Relaxed structures: β-Ga2O3/β-Al1.5In0.5O3 on β-Al0.25Ga1.75O3(001)

Each layer is strained to the substrate's lattice, and an alloy is one ordered cell. In a superlattice, the layers' middles were held while the interfaces relaxed.

A superlattice of the two layers (Al15Ga20In5O60), relaxed in r2SCAN:
100
Lattice="12.198 0 0 0 3.023 0 5.6162 0 28.3443" pbc="T T T"
O 8.038 1.512 0.496
O 1.733 0 0.648
Al 4.637 1.512 1.058
Al 10.887 0 1.203
O 5.503 0 1.406
O 11.788 1.512 1.416
In 7.637 0 1.849
Al 1.412 1.512 1.75
O 3.309 1.512 2.25
O 9.715 0 2.579
O 1.229 0 3.121
O 7.646 1.512 3.414
In 3.318 0 3.795
Al 9.528 1.512 3.987
O 5.425 0 4.236
O 11.365 1.512 4.237
Al 12.246 0 4.488
Al 6.289 1.512 4.555
O 9.266 0 5.127
O 2.923 1.512 5.154
O 12.632 0 6.232
O 6.777 1.512 6.205
Al 3.411 1.512 6.804
Al 9.652 0 6.871
O 4.282 0 7.125
O 10.532 1.512 7.11
Al 12.359 1.512 7.365
In 6.409 0 7.565
O 2.043 1.512 7.925
O 8.477 0 8.258
O 12.172 0 8.781
O 6.408 1.512 9.113
In 2.042 0 9.474
Al 8.29 1.512 9.674
O 4.169 0 9.914
O 10.117 1.512 9.929
Al 11.007 0 10.172
Al 5.034 1.512 10.22
O 8.038 0 10.806
O 13.829 1.512 10.837
O 11.419 0 11.921
O 5.541 1.512 11.854
Al 8.429 0 12.54
Al 14.293 1.512 12.512
O 2.98 0 12.755
O 9.319 1.512 12.825
Al 11.169 1.512 13.064
In 5.078 0 13.175
O 13.002 1.512 13.735
O 7.177 0 13.849
O 11.039 0 14.456
O 4.989 1.512 14.697
Ga 12.892 0 15.167
Ga 6.954 1.512 15.263
O 14.812 0 15.534
O 8.829 1.512 15.63
Ga 9.82 0 15.872
Ga 3.592 1.512 15.913
O 6.566 0 16.41
O 12.586 1.512 16.367
O 10.276 0 17.653
O 4.125 1.512 17.651
Ga 6.992 0 18.184
Ga 13.067 1.512 18.156
O 14.081 0 18.472
O 7.982 1.512 18.472
Ga 3.784 0 18.81
Ga 9.883 1.512 18.81
O 5.669 0 19.502
O 11.768 1.512 19.502
O 9.715 0 20.212
O 15.814 1.512 20.212
Ga 11.6 0 20.904
Ga 5.501 1.512 20.904
O 13.501 0 21.242
O 7.402 1.512 21.242
Ga 8.399 0 21.534
Ga 14.498 1.512 21.534
O 5.135 0 22.065
O 11.234 1.512 22.065
O 8.865 0 23.307
O 14.964 1.512 23.307
Ga 5.601 0 23.839
Ga 11.7 1.512 23.839
O 12.705 0 24.143
O 6.6 1.512 24.107
Ga 14.628 0 24.469
Ga 8.487 1.512 24.46
O 10.373 1.512 25.146
O 16.487 0 25.176
O 8.319 0 25.868
O 14.454 1.512 25.879
Ga 10.185 0 26.535
Ga 16.32 1.512 26.629
O 12.079 0 26.879
O 6.031 1.512 26.854
Ga 13.084 1.512 27.117
Ga 6.998 0 27.196
O 9.839 1.512 27.712
O 16.044 0 27.823
